Relaxed structures: amorphous SiO2/HfO2 with an oxide layer of 75% Ho and 25% Y

Each slab has the added oxide between SiO2 below and HfO2 above. Learned potentials melted, quenched and relaxed it. DFT then relaxed only its middle, for up to 12 steps.

A slab (Hf24Ho6O108Si24Y2), relaxed in r2SCAN:
164
Lattice="10.5 0 0 0 10.5 0 0 0 29" pbc="T T F"
O 4.016 4.548 5.208
O 1.372 5.433 5.328
O 9.2 5.596 5.28
O 5.059 8.904 5.289
O 6.581 5.103 5.414
O 3.246 7.139 5.388
O 7.426 7.683 5.454
O 7.062 10.428 5.526
O 5.934 2.507 5.572
O 8.515 2.015 5.675
O 2.529 9.743 5.666
O 0.161 3.307 5.848
Si 2.9 5.617 5.796
Si 5.436 4.038 5.88
Si 7.759 6.128 5.863
O 0.315 0.647 5.978
Si 0.003 4.905 6.001
Si 3.629 8.592 5.96
Si 6.535 8.962 5.955
Si 7.073 1.446 6.106
Si 9.963 1.967 6.378
Si 1.467 10.311 6.751
O 2.956 5.472 7.421
O 5.168 4.098 7.495
O 7.894 6.068 7.474
O 0.84 8.974 7.47
O 10.377 5.223 7.6
O 3.792 8.636 7.596
O 6.391 8.9 7.594
O 7.075 1.338 7.724
O 2.117 0.875 7.825
O 9.82 1.981 7.998
O 5.305 6.587 7.954
Si 4.356 5.309 8.219
O 4.625 1.343 8.304
Si 5.158 8.145 8.337
Si 9.157 5.873 8.453
Si 10.461 8.765 8.831
Si 3.163 1.342 8.93
O 9.675 7.375 8.89
Si 6.069 1.528 8.997
O 9.464 10.057 8.987
Si 9.763 1.109 9.375
O 2.814 2.763 9.532
O 4.219 4.976 9.787
O 8.735 5.048 9.754
O 6.026 2.917 9.878
O 5.199 8.436 9.893
O 6.366 0.34 10.023
O 1.017 8.85 10.091
O 3.071 0.219 10.155
O 0.681 0.977 10.275
O 8.839 1.803 10.504
Si 5.33 4.162 10.656
Si 1.647 10.182 10.738
Si 5.984 9.507 10.85
O 6.417 5.309 10.991
Si 8.008 5.157 11.197
O 7.445 8.841 11.218
Y 1.927 2.699 11.396
O 0.114 3.617 11.376
Si 9.348 2.713 11.805
O 8.565 6.461 11.977
O 4.598 3.712 12.052
O 8.162 3.805 12.072
O 5.046 9.801 12.079
O 1.751 10.217 12.336
Si 7.996 7.938 12.421
O 9.706 1.903 13.16
O 2.952 2.25 13.291
O 9.207 8.526 13.3
O 6.726 7.59 13.391
Ho 3.813 0.124 13.534
Si 4.315 3.089 13.556
O 5.342 1.954 14.056
Ho 0.224 10 14.097
O 4.115 4.306 14.662
Si 6.257 8.168 14.838
O 5.581 9.64 14.788
O 0.587 5.179 14.855
Ho 9.45 6.677 14.875
O 8.133 4.94 15.019
O 2.229 10.341 14.967
Ho 9.705 3.121 15.165
O 5.132 7.132 15.393
O 0.475 8.193 15.417
O 10.386 0.9 15.69
Hf 2.301 4.731 15.718
Ho 6.211 5.19 15.723
O 7.64 8.014 15.732
O 1.422 2.957 15.789
Y 6.094 0.925 15.892
O 7.821 2.229 16.018
Hf 1.732 1.105 16.398
O 3.905 1.516 16.565
O 2.475 6.461 16.807
O 9.552 6.632 17.23
Hf 0.879 7.818 17.296
O 9.527 3.928 17.545
Ho 4.376 7.748 17.476
O 2.971 4.011 17.618
O 6.036 3.971 17.601
O 6.361 6.517 17.553
O 2.552 9.075 17.598
O 6.165 9.281 17.586
O 9.7 9.111 17.741
Hf 7.956 7.906 17.867
Hf 7.937 2.795 17.959
O 6.23 1.481 18.092
Hf 4.447 2.645 18.164
O 1.186 0.831 18.408
O 8.717 1.376 18.991
O 0.96 6.449 18.965
Hf 9.756 5.246 19.066
O 4.294 6.343 19.127
Hf 2.558 5.202 19.235
Hf 6.171 5.368 19.246
Hf 9.869 10.37 19.239
Hf 2.652 10.186 19.294
Hf 6.023 10.342 19.271
O 4.135 1.089 19.38
O 8.032 6.492 19.38
O 7.869 9.285 19.628
O 7.8 3.972 19.669
O 4.442 9.075 19.662
O 4.455 3.902 19.779
O 0.901 4.037 19.75
O 0.965 9.148 19.822
O 2.665 5.091 21.37
O 6.167 5.092 21.369
O 9.665 5.091 21.368
O 2.664 10.344 21.381
O 6.167 10.342 21.379
O 9.663 10.343 21.384
O 2.665 2.562 21.569
O 6.163 2.564 21.57
O 9.664 2.564 21.57
O 2.665 7.817 21.574
O 6.164 7.816 21.573
O 9.665 7.816 21.574
Hf 0.915 3.678 21.851
Hf 4.414 3.677 21.853
Hf 7.913 3.678 21.851
Hf 0.915 8.931 21.866
Hf 4.415 8.929 21.864
Hf 7.915 8.93 21.865
Hf 2.664 1.094 22.963
Hf 6.164 1.092 22.963
Hf 9.663 1.096 22.965
Hf 2.664 6.339 22.956
Hf 6.164 6.339 22.956
Hf 9.664 6.338 22.956
O 0.914 5.043 23.326
O 4.416 5.043 23.326
O 7.917 5.044 23.326
O 0.915 10.297 23.341
O 4.419 10.295 23.338
O 7.912 10.297 23.34
O 0.915 2.239 23.38
O 4.413 2.237 23.384
O 7.912 2.239 23.382
O 0.915 7.483 23.385
O 4.413 7.483 23.386
O 7.912 7.484 23.384

A slab (Hf24Ho6O108Si24Y2), relaxed in r2SCAN:
164
Lattice="10.5 0 0 0 10.5 0 0 0 29" pbc="T T F"
O 4.233 2.712 5.333
O 6.726 3.791 5.263
O 1.91 1.123 5.722
O 9.252 4.657 5.759
Si 5.255 3.833 5.948
O 4.84 5.424 5.927
O 0.233 6.815 6.076
O 0.331 9.541 6.098
Si 3.357 1.663 6.249
Si 7.985 3.82 6.291
O 4.16 0.255 6.477
O 8.288 2.269 6.609
O 8.543 8.26 6.551
Si 10.364 5.351 6.714
Si 10.164 8.204 6.711
Si 1.011 0.326 6.824
O 1.026 4.237 6.857
O 6.202 9.382 6.95
O 4.175 7.852 7.083
Si 4.406 6.244 7.292
Si 4.647 9.438 7.33
O 10.489 1.35 7.529
O 2.946 2.609 7.53
O 5.408 3.419 7.545
Si 7.622 9.087 7.604
O 7.623 4.59 7.681
O 3.037 5.492 7.683
Si 8.918 1.454 7.847
Si 2.288 4.052 7.858
O 8.337 10.475 7.941
O 1.908 10.267 8.048
O 9.9 5.67 8.246
O 10.433 8.205 8.325
Si 6.268 4.406 8.534
O 5.475 5.844 8.501
O 4.267 9.809 8.871
O 7.386 8.302 8.989
O 8.599 2.178 9.245
Si 10.288 6.881 9.252
O 1.99 3.805 9.445
Si 2.823 10.363 9.365
O 3.015 1.341 9.892
O 6.614 4.151 10.079
O 1.033 6.629 10.227
O 9.015 6.87 10.261
Si 2.684 2.782 10.528
Si 7.838 8.02 10.493
O 2.162 9.491 10.552
Si 8.96 2.399 10.806
O 8.559 9.359 11.015
O 9.863 3.767 11.141
O 4.012 3.328 11.178
O 9.803 1.106 11.283
O 6.882 7.246 11.47
Ho 7.806 5.305 11.562
O 1.593 2.469 11.709
O 7.745 2.653 11.786
Si 1.129 6.452 11.841
Si 9.413 10.238 12.04
Si 1.847 9.178 12.092
Ho 5.692 2.865 12.248
O 1.551 4.949 12.23
Si 0.604 3.609 12.259
O 2.162 7.594 12.333
O 0.293 9.515 12.491
O 10.238 6.678 12.647
O 5.695 0.552 12.87
O 6.061 4.886 12.968
O 2.739 9.985 13.157
O 8.478 0.027 13.322
O 0.029 3.331 13.721
Si 7.033 0.516 13.859
O 8.261 5.516 13.917
Hf 4.445 9.901 14.195
Si 6.605 5.649 14.315
O 7.098 2.005 14.417
Hf 9.994 6.686 14.638
O 6.31 7.184 14.646
O 6.47 9.878 14.905
Ho 8.474 3.5 15.052
O 1.253 7.72 15.226
O 3.737 8.288 15.231
O 3.669 0.71 15.324
O 2.866 5.485 15.321
O 8.922 8.111 15.342
Ho 1.459 3.539 15.647
O 6.447 4.69 15.606
O 10.231 5.008 15.716
Si 2.701 7.051 15.661
Ho 1.618 10.157 15.697
O 0.444 1.475 15.841
Hf 7.09 8.285 16.169
O 3.093 3.166 17.092
O 8.578 3.051 17.171
Y 4.608 4.868 17.269
O 2.991 7.044 17.299
O 8.216 9.758 17.348
O 5.731 7.079 17.42
Y 4.389 1.381 17.541
O 8.242 6.882 17.496
O 5.679 9.889 17.495
O 2.941 9.969 17.474
O 5.775 3.064 17.603
O 0.359 10.048 17.588
Hf 9.892 1.507 17.726
O 0.581 3.247 17.689
O 0.386 6.837 17.759
Ho 9.678 5.004 17.907
Hf 9.597 8.401 18.109
Hf 4.314 8.476 18.055
O 8.252 1.336 19.027
O 2.987 5.01 18.981
Hf 7.055 3.068 19.068
Hf 1.991 3.271 19.133
Hf 7.03 10.157 19.113
O 2.927 1.45 19.211
Hf 6.953 6.605 19.166
Hf 1.807 6.655 19.169
Hf 1.778 10.196 19.189
O 8.084 4.853 19.283
O 0.408 1.386 19.508
O 5.622 5.05 19.472
O 2.939 8.412 19.516
O 8.19 8.422 19.542
O 5.752 1.323 19.567
O 5.634 8.413 19.632
O 0.533 4.953 19.652
O 0.421 8.517 19.661
O 1.592 3.186 21.257
O 6.842 3.189 21.257
O 1.59 6.677 21.259
O 6.841 6.679 21.259
O 1.588 10.177 21.255
O 6.838 10.182 21.253
O 9.561 10.181 21.445
O 4.315 3.179 21.457
O 9.563 3.18 21.451
O 4.312 6.677 21.458
O 9.562 6.679 21.455
O 4.31 10.175 21.451
Hf 0.176 1.43 21.737
Hf 5.424 1.427 21.739
Hf 0.179 4.93 21.741
Hf 5.429 4.929 21.745
Hf 0.175 8.429 21.738
Hf 5.424 8.427 21.741
Hf 2.84 3.176 22.844
Hf 8.09 3.178 22.841
Hf 2.839 6.674 22.846
Hf 8.09 6.679 22.844
Hf 2.837 10.173 22.842
Hf 8.089 10.179 22.837
O 1.542 1.431 23.211
O 6.793 1.433 23.21
O 1.545 4.929 23.219
O 6.796 4.932 23.22
O 1.542 8.426 23.214
O 6.794 8.434 23.212
O 3.982 1.421 23.264
O 9.234 1.427 23.262
O 3.988 4.925 23.271
O 9.238 4.928 23.265
O 3.983 8.426 23.269
O 9.235 8.432 23.263

A slab (Hf24Ho6O108Si24Y2), relaxed in r2SCAN:
164
Lattice="10.5 0 0 0 10.5 0 0 0 30" pbc="T T F"
O 2.177 1.953 5.246
O 4.917 3.121 5.508
O 10.025 1.533 5.664
O 7.594 2.522 5.76
O 1.139 9.95 5.766
O 7.888 10.375 5.893
Si 1.027 1.058 6.024
Si 3.613 2.255 6.019
O 4.228 0.771 6.193
Si 8.544 1.323 6.309
Si 6.32 3.353 6.345
O 7.317 7.693 6.29
O 6.665 4.953 6.352
O 0.892 7.412 6.504
O 9.104 5.886 6.625
O 3.289 8.769 6.644
O 0.946 4.78 6.847
Si 1.653 8.799 6.813
Si 7.544 6.204 6.932
Si 7.343 9.203 6.893
Si 0.102 6.146 7.154
Si 4.272 9.977 7.162
O 3.107 3.1 7.319
O 5.803 9.532 7.285
O 1.308 1.248 7.629
O 6.145 2.661 7.823
Si 2.081 4.221 7.854
O 8.712 1.345 7.953
O 3.034 5.487 8.21
O 8.376 9.32 8.173
O 1.35 9.315 8.354
O 3.615 0.023 8.547
O 7.179 6.339 8.511
Si 2.012 0.276 8.741
O 10.498 6.438 8.734
Si 8.544 0.18 9.077
O 1.557 3.624 9.256
O 4.826 7.035 9.333
Si 6.305 2.168 9.398
O 6.934 0.625 9.526
Si 3.397 6.326 9.554
Si 6.348 6.743 9.799
O 4.842 2.267 10.098
O 1.65 0.449 10.248
O 8.979 4.944 10.154
O 7.327 3.028 10.317
Si 10.204 5.982 10.316
O 2.507 7.414 10.326
O 9.395 0.09 10.406
Si 2.072 4.073 10.721
O 3.4 5.11 10.714
O 6.364 5.424 10.739
O 6.94 7.931 10.687
Ho 0.969 8.965 10.883
Si 7.693 4.444 11.009
O 9.963 7.343 11.093
O 0.893 5.111 11.168
Si 4.096 2.029 11.551
O 2.644 2.83 11.561
Y 5.62 9.518 11.578
O 4.101 0.477 11.872
Si 8.961 0.224 12.051
O 7.442 10.33 12.294
O 7.904 4.804 12.539
O 9.32 1.701 12.626
Ho 3.102 6.614 12.589
O 5.03 7.586 12.618
O 10.118 9.72 12.57
O 5.014 2.797 12.684
Ho 7.165 6.8 12.797
O 1.778 8.216 12.829
O 10.352 6.331 13.84
Hf 0.097 8.303 13.935
Si 10.051 2.09 14.037
O 10.424 3.661 14.006
O 8.465 8.217 14.026
O 2.176 5.129 14.104
Si 5.305 3.047 14.234
O 0.823 1.155 14.312
Si 0.578 5.063 14.434
O 6.769 3.612 14.669
O 4.368 4.211 14.845
O 6.642 6.862 15.114
O 5.349 1.711 15.223
O 9.037 1.793 15.293
Si 7.934 7.776 15.498
O 0.851 9.012 15.586
Hf 7.302 2.197 16.045
Hf 1.412 0.443 16.078
O 0.737 5.125 16.108
Hf 2.738 4.376 16.189
O 9.049 6.824 16.171
O 2.442 2.311 16.265
Ho 5.788 5.239 16.316
O 7.737 9.058 16.448
O 3.736 6.165 16.55
O 3.195 10.181 16.717
Y 4.314 1.474 17.174
O 7.256 3.733 17.209
O 4.389 3.665 17.37
Ho 3.422 8.133 17.413
O 6.512 0.872 17.525
Hf 10.291 6.419 17.594
O 0.465 0.626 17.77
O 5.587 8.294 18.1
O 1.484 7.383 18.247
Hf 7.135 9.616 18.215
O 2.169 4.456 18.437
O 9.605 4.751 18.459
O 5.66 5.606 18.702
O 9.057 7.467 18.776
Hf 4.124 4.345 19.268
Ho 7.498 4.269 19.264
O 8.759 10.121 19.395
Hf 0.557 3.881 19.516
Hf 10.486 0.602 19.651
O 5.544 2.966 19.729
O 3.576 8.394 19.673
O 9.397 2.424 19.808
O 1.659 2.134 19.889
Hf 5.5 7.323 19.97
Hf 1.84 7.62 20.25
O 6.889 8.791 20.245
O 0.381 9.005 20.442
O 0.65 5.851 20.453
O 3.804 6.052 20.487
Hf 8.821 8.233 20.495
O 7.344 6.2 20.558
O 3.724 3.707 21.306
O 7.375 3.701 21.409
O 0.333 3.616 21.556
O 0.202 1.056 21.713
O 3.849 1.248 21.731
O 7.301 1.261 21.75
Hf 5.583 2.57 21.836
Hf 2.149 2.52 21.896
Hf 9.009 2.584 21.952
O 2.048 7.056 22.293
O 5.55 7.055 22.287
O 9.062 7.051 22.292
Hf 0.319 5.518 22.491
Hf 3.819 5.521 22.49
Hf 7.324 5.519 22.489
O 2.068 4.532 22.988
O 5.569 4.535 22.987
O 9.068 4.528 22.997
O 2.053 9.626 22.969
O 5.558 9.627 22.958
O 9.053 9.622 22.972
Hf 0.298 0.224 23.517
Hf 3.8 0.227 23.507
Hf 7.301 0.226 23.518
O 2.058 1.562 23.672
O 5.557 1.562 23.674
O 9.059 1.558 23.69
Hf 2.055 7.958 24.098
Hf 5.556 7.963 24.093
Hf 9.058 7.954 24.1
O 0.309 6.704 24.237
O 3.809 6.707 24.23
O 7.309 6.71 24.228
O 0.304 9.144 24.818
O 3.811 9.149 24.81
O 7.298 9.147 24.818

A slab (Hf24Ho6O108Si24Y2), relaxed in r2SCAN:
164
Lattice="10.5 0 0 0 10.5 0 0 0 29" pbc="T T F"
O 7.251 0.693 5.177
O 0.292 7.362 5.208
O 4.544 0.043 5.261
O 1.915 9.595 5.333
O 9.718 9.804 5.293
O 3.735 7.748 5.402
O 0.119 4.393 5.626
O 5.562 2.706 5.651
Si 5.759 1.071 5.814
Si 0.486 8.895 5.778
Si 3.477 9.357 5.783
Si 8.717 0.44 5.909
O 9.642 1.796 5.908
O 4.323 5.068 5.908
Si 0.344 5.976 6.105
Si 3.5 6.407 6.364
Si 5.507 4.121 6.523
Si 10.071 3.192 6.62
O 1.92 6.02 6.582
O 6.832 5.11 6.655
O 9.479 6.137 7.034
O 5.866 0.78 7.411
O 8.721 3.647 7.385
O 0.529 8.757 7.412
O 3.595 9.379 7.412
O 8.28 10.356 7.381
Si 8.234 5.179 7.522
O 0.654 3.058 7.836
O 4.152 6.838 7.792
O 6.113 8.684 7.797
O 5.189 3.599 8.031
Si 6.819 10.139 8.064
Si 4.563 8.34 8.216
O 0.574 0.648 8.408
Si 0.458 9.596 8.784
Si 0.266 2.065 9.093
O 7.901 5.57 9.056
O 9.208 1.928 9.521
O 7.077 0.194 9.558
Si 5.404 3.634 9.638
O 9.62 9.218 9.609
O 1.726 9.17 9.676
O 6.885 2.933 9.789
O 4.559 8.614 9.816
Si 7.727 1.602 10.027
O 5.205 5.131 10.098
O 1.1 2.306 10.436
Si 8.363 5.46 10.605
O 4.491 2.71 10.679
O 9.674 4.51 10.852
O 9.091 6.955 10.912
Si 9.432 8.54 11.055
Si 1.979 8.578 11.148
O 2.352 7.011 11.164
Si 4.701 8.87 11.455
O 7.806 1.375 11.671
O 2.102 4.445 11.672
O 7.424 4.977 11.8
Ho 4.13 5.693 11.764
Y 0.54 5.933 11.8
O 0.419 8.509 11.793
O 5.81 9.993 11.812
Si 1.508 2.948 11.869
O 8.302 9.273 11.854
O 3.168 9.414 11.85
O 5.021 7.528 12.224
Si 4.275 2.549 12.301
Si 7.258 10.419 12.381
O 2.712 2.052 12.511
Ho 8.543 3.349 12.715
O 0.334 3.068 13.002
O 5.323 1.685 13.142
O 4.394 3.984 13.149
O 10.305 6.017 13.818
O 7.625 0.084 13.898
O 7.485 3.742 14.526
O 1.246 8.344 14.7
Y 5.455 2.89 14.896
Si 0.743 6.808 14.935
Ho 1.61 3.713 15.061
O 2.007 5.817 15.184
O 10.321 0.4 15.668
O 3.55 10.206 15.714
O 3.342 2.637 15.819
Ho 8.548 5.257 15.763
Ho 8.316 10.215 15.834
O 10.149 3.444 15.888
O 7.106 6.842 15.922
Hf 1.521 9.952 15.863
O 6.186 0.807 15.992
O 10.138 6.893 16.122
Si 4.941 10.369 16.489
O 5.325 8.934 17.192
O 1.34 8.818 17.487
O 1.57 0.92 17.592
Hf 10.17 2.417 17.582
O 5.16 3.34 17.61
O 1.532 3.483 17.583
O 8.218 3.507 17.604
O 8.542 8.764 17.576
O 8.45 0.96 17.715
O 5.048 6.198 17.775
Hf 6.787 7.341 17.756
O 4.702 0.757 17.883
Hf 3.201 2.33 17.868
O 8.539 6.118 17.911
Ho 3.216 7.345 17.862
O 1.405 6.213 17.956
Hf 10.218 7.386 18.128
Hf 6.737 2.23 18.185
O 10.187 3.631 19.246
Hf 1.486 4.769 19.299
Hf 5.011 4.847 19.284
O 3.282 8.946 19.287
Hf 8.551 10.039 19.283
Hf 1.482 10.189 19.28
O 3.283 3.685 19.376
Hf 8.439 4.748 19.373
O 6.729 8.877 19.395
Hf 5.018 9.923 19.425
O 10.261 8.893 19.518
O 6.703 0.899 19.733
O 10.247 0.907 19.675
O 6.711 3.582 19.665
O 6.739 6.136 19.718
O 3.103 0.989 19.777
O 3.275 6.149 19.754
O 10.188 6.124 19.813
O 1.471 5.017 21.42
O 4.97 5.015 21.418
O 8.468 5.017 21.421
O 1.472 10.267 21.417
O 4.969 10.264 21.419
O 8.468 10.267 21.416
O 1.471 2.293 21.613
O 4.97 2.29 21.613
O 8.469 2.293 21.612
O 1.469 7.542 21.611
O 4.97 7.539 21.613
O 8.469 7.541 21.612
Hf 3.219 1.176 21.904
Hf 6.719 1.176 21.903
Hf 10.219 1.179 21.9
Hf 3.218 6.426 21.901
Hf 6.718 6.426 21.904
Hf 10.218 6.427 21.904
Hf 1.471 3.762 23.004
Hf 4.97 3.761 23.002
Hf 8.47 3.762 23.003
Hf 1.47 9.012 23
Hf 4.97 9.01 23.002
Hf 8.47 9.012 23
O 3.22 2.612 23.43
O 6.72 2.612 23.429
O 10.219 2.614 23.428
O 3.22 5.053 23.375
O 6.717 5.053 23.376
O 10.219 5.055 23.377
O 3.219 7.861 23.426
O 6.72 7.862 23.429
O 10.219 7.865 23.428
O 3.219 10.303 23.376
O 6.72 10.303 23.375
O 10.219 10.305 23.369

A slab (Hf24Ho6O108Si24Y2), relaxed in r2SCAN:
164
Lattice="10.5 0 0 0 10.5 0 0 0 29" pbc="T T F"
O 6.674 5.241 5.152
O 9.338 4.465 5.293
O 5.724 2.921 5.396
O 8.583 6.984 5.382
O 5.652 0.36 5.526
O 3.814 4.537 5.607
O 0.122 8.522 5.624
O 7.84 9.416 5.62
O 0.932 2.723 5.669
Si 8.158 5.497 5.782
O 5.369 8.294 5.772
O 1.144 0.239 5.867
Si 5.435 4.437 5.851
O 3.397 1.702 5.96
O 3.029 6.829 5.988
Si 9.041 8.372 6.038
Si 5.002 1.686 6.142
Si 0.051 3.935 6.247
Si 6.322 9.556 6.186
Si 1.845 1.586 6.369
O 1.177 5.092 6.469
O 2.973 9.179 6.513
Si 1.333 9.261 6.471
Si 2.759 5.348 6.57
Si 4.019 7.942 6.604
O 5.596 4.886 7.413
O 8.157 5.403 7.409
O 9.838 3.473 7.641
O 5.412 1.902 7.688
O 8.956 8.503 7.66
O 6.14 9.698 7.804
O 1.737 1.59 7.989
O 4.577 7.365 8.041
O 0.969 8.95 8.027
O 3.217 5.222 8.153
Si 8.679 4.283 8.46
Si 4.744 5.787 8.466
O 9.903 0.354 8.722
Si 9.995 9.21 8.672
O 7.448 3.324 8.918
Si 6.257 2.238 9.041
Si 0.682 1.281 9.227
Si 6.26 9.929 9.368
O 6.954 0.88 9.544
O 9.485 4.868 9.735
O 5.318 5.801 9.946
O 0.043 2.538 9.973
O 7.181 8.806 10.013
O 4.773 9.864 10.013
O 9.749 8.432 10.086
O 5.235 2.698 10.247
O 1.49 0.517 10.421
Si 10.247 3.885 10.815
O 7.77 6.553 10.9
Si 8.335 8.108 10.865
O 1.258 4.445 11.245
Si 6.315 5.956 11.193
Si 4.692 10.116 11.62
Si 5.329 3.151 11.798
O 6.411 4.444 11.774
O 3.617 0.783 11.93
Si 1.991 0.736 11.96
O 9.309 3.667 12.076
O 6.14 10.409 12.157
O 3.856 3.788 12.287
Si 2.15 3.759 12.413
O 8.544 8.573 12.369
O 4.09 8.786 12.393
O 5.631 6.697 12.451
O 1.647 2.228 12.551
O 1.397 10.1 12.915
O 6.099 2.361 12.969
Si 5.065 7.921 13.328
Ho 10.201 9.034 13.531
Ho 7.773 3.805 13.565
O 2.009 4.613 13.777
Ho 7.09 0.344 14.021
O 6.167 8.748 14.166
O 9.26 0.276 14.364
Y 4.055 4.912 14.633
O 4.204 7.232 14.559
O 0.423 7.371 14.773
O 9.442 3.91 14.917
O 6.23 4.731 14.969
O 7.452 2.251 15.326
Ho 0.546 5.094 15.472
Ho 2.301 7.913 15.572
Y 9.786 1.924 15.698
O 4.29 3.024 15.827
O 1.308 2.982 16.127
O 2.639 5.836 16.246
Ho 5.488 8.7 16.197
O 3.464 9.624 16.22
O 7.054 10.161 16.308
Hf 6.235 3.369 16.433
Hf 2.868 2.739 17.298
O 9.494 0.756 17.633
O 7.161 4.777 17.641
O 10.018 5.201 17.59
O 6.976 7.84 17.672
O 1.82 8.053 17.744
O 4.514 4.593 17.805
O 9.491 8.068 17.832
O 4.221 1.063 17.858
O 4.356 7.794 17.928
Hf 8.203 9.683 17.881
O 1.75 1.152 18.082
Hf 8.308 6.305 18.186
Hf 2.952 9.899 18.195
Hf 3.053 6.115 18.273
O 6.525 2.561 18.486
O 2.084 4.137 18.547
O 6.708 9.896 19.213
Hf 0.15 0.896 19.324
Hf 5.756 4.46 19.34
Hf 0.413 8.043 19.331
Hf 5.472 1.126 19.373
Hf 0.331 4.632 19.354
Hf 5.707 7.942 19.417
O 1.55 6.346 19.613
O 1.452 9.746 19.617
O 6.882 6.265 19.687
O 9.976 2.794 19.773
O 4.251 9.727 19.809
O 9.434 9.774 19.821
O 4.45 2.833 19.946
O 4.367 6.202 19.881
O 9.52 6.286 19.87
O 0.256 1.026 21.514
O 5.504 1.018 21.509
O 0.249 4.535 21.511
O 5.498 4.521 21.504
O 0.257 8.04 21.521
O 5.506 8.016 21.512
O 2.975 1.024 21.706
O 8.225 1.025 21.71
O 2.969 4.524 21.697
O 8.221 4.53 21.704
O 2.975 8.027 21.709
O 8.227 8.029 21.716
Hf 4.085 2.775 21.986
Hf 9.335 2.78 21.991
Hf 4.089 6.274 21.987
Hf 9.339 6.279 22
Hf 4.09 9.775 21.993
Hf 9.343 9.78 22.005
Hf 1.502 1.028 23.099
Hf 6.751 1.023 23.097
Hf 1.501 4.528 23.094
Hf 6.747 4.524 23.092
Hf 1.507 8.029 23.104
Hf 6.752 8.022 23.1
O 0.201 2.787 23.465
O 2.645 2.779 23.516
O 5.45 2.774 23.463
O 7.892 2.776 23.516
O 0.208 6.283 23.474
O 2.651 6.274 23.515
O 5.454 6.267 23.466
O 7.897 6.272 23.525
O 0.207 9.787 23.485
O 2.65 9.78 23.521
O 5.455 9.771 23.47
O 7.897 9.776 23.527

A slab (Hf24Ho6O108Si24Y2), relaxed in r2SCAN:
164
Lattice="10.5 0 0 0 10.5 0 0 0 29" pbc="T T F"
O 9.456 5.36 5.379
O 6.75 5.894 5.4
O 4.896 7.964 5.374
O 4.37 0.25 5.675
O 0.571 7.324 5.675
O 1.628 4.806 5.761
O 4.18 5.397 5.833
O 2.514 9.02 5.776
Si 5.356 6.507 5.994
O 6.089 2.103 6.141
O 3.513 2.834 6.12
Si 0.357 5.767 6.114
Si 4.083 9.208 6.099
O 0.042 10.028 6.129
Si 8.049 5.33 6.205
Si 1.043 8.726 6.335
Si 3.06 4.377 6.434
Si 4.574 1.642 6.493
O 7.927 3.803 6.714
O 8.487 1.21 6.911
Si 7.349 2.369 7.122
Si 9.803 0.37 7.333
O 8.207 6.273 7.526
O 5.62 6.753 7.576
O 0.142 5.611 7.735
O 4.476 9.098 7.68
O 1.114 8.47 7.928
O 0.369 1.413 8.038
O 4.504 1.344 8.098
O 2.906 4.525 8.057
Si 4.758 7.742 8.514
O 9.441 9.755 8.462
Si 9.351 6.058 8.64
O 6.78 2.412 8.658
O 3.315 7.041 8.68
Si 0.017 8.71 9.085
Si 2.815 5.608 9.246
Si 5.516 1.628 9.3
O 9.587 7.461 9.351
Si 10.429 1.913 9.634
O 9.057 2.831 9.864
O 8.963 5.254 9.944
O 5.601 7.972 9.851
O 6.577 4.351 10.058
O 6.137 0.447 10.213
O 1.567 5.68 10.174
O 4.657 2.587 10.277
O 4.043 5.192 10.329
O 9.874 0.622 10.442
Si 8.137 4.032 10.477
O 0.825 8.977 10.488
O 1.14 2.469 10.563
Si 5.109 4.061 10.671
Si 5.587 7.759 11.449
Si 6.44 0.249 11.808
O 6.497 6.48 11.876
Si 9.489 0.498 11.978
O 4.068 7.708 11.986
O 7.879 4.11 12.13
Si 0.622 8.75 12.135
O 6.242 9.145 12.07
Si 1.326 2.515 12.23
Y 2.351 5.984 12.221
O 7.906 0.87 12.269
O 5.261 4.13 12.313
O 0.71 7.231 12.546
O 9.673 9.491 12.467
O 5.327 0.957 12.69
Si 6.604 5.067 12.673
O 2.618 1.734 12.784
O 10.361 1.667 12.779
O 1.297 4.011 12.804
Ho 3.778 9.779 12.941
O 1.671 9.66 12.993
Ho 4.415 2.462 14.186
O 6.476 5.293 14.224
Ho 8.525 2.588 14.316
O 9.393 4.401 14.416
O 2.92 5.757 14.356
O 4.433 8.522 14.661
O 3.835 0.461 14.886
Ho 0.991 4.847 15.056
Y 1.234 0.497 15.218
O 6.467 2.664 15.257
Ho 4.753 6.339 15.392
O 2.762 3.002 15.461
O 10.133 2.063 15.604
Ho 8.247 5.837 15.565
O 10.185 6.671 15.572
O 10.423 9.518 15.771
Si 4.168 9.643 15.799
O 6.628 7.38 15.887
O 2.692 9.362 16.417
O 4.838 4.478 16.969
Hf 10.118 8.079 17.022
O 5.235 9.731 17.015
O 8.328 4.135 17.094
O 1.033 4.072 17.218
Hf 6.458 2.967 17.326
O 1.415 1.46 17.39
O 4.71 1.834 17.44
Hf 2.964 2.947 17.444
O 8.101 1.633 17.47
O 1.356 6.722 17.452
O 4.504 7.099 17.506
Hf 9.955 2.657 17.554
O 8.387 6.772 17.576
Hf 6.711 8.113 17.734
O 8.463 9.252 17.775
Hf 2.717 8.07 18.042
O 0.844 9.05 18.411
Hf 4.828 0.376 18.928
O 6.479 4.31 18.942
O 3.015 4.356 18.905
Hf 4.756 5.502 18.864
Hf 8.069 0.303 18.98
Hf 1.119 5.37 18.962
Hf 8.319 5.354 18.99
Hf 1.45 0.304 19.053
O 9.937 4.077 19.153
O 3.215 9.639 19.188
O 6.4 9.602 19.21
O 10.02 1.259 19.274
O 3.039 1.643 19.421
O 6.471 1.625 19.411
O 6.479 6.812 19.359
O 10.04 6.646 19.487
O 2.972 6.75 19.54
O 1.258 0.37 21.096
O 4.768 0.37 21.097
O 8.259 0.369 21.1
O 1.258 5.621 21.096
O 4.765 5.622 21.098
O 8.259 5.618 21.099
O 1.258 2.894 21.288
O 4.761 2.896 21.29
O 8.258 2.894 21.296
O 1.26 8.145 21.288
O 4.763 8.146 21.291
O 8.261 8.144 21.294
Hf 3.01 1.781 21.579
Hf 6.509 1.778 21.585
Hf 10.008 1.779 21.582
Hf 3.011 7.031 21.579
Hf 6.511 7.029 21.583
Hf 10.009 7.03 21.581
Hf 1.26 4.365 22.677
Hf 4.76 4.365 22.68
Hf 8.259 4.364 22.683
Hf 1.262 9.615 22.678
Hf 4.764 9.615 22.68
Hf 8.262 9.614 22.683
O 3.011 0.408 23.048
O 3.009 5.657 23.049
O 6.511 0.405 23.058
O 10.01 0.407 23.055
O 3.008 3.217 23.104
O 6.507 3.215 23.11
O 10.01 3.217 23.107
O 6.509 5.655 23.057
O 10.008 5.657 23.054
O 3.011 8.467 23.105
O 6.512 8.464 23.109
O 10.013 8.467 23.106
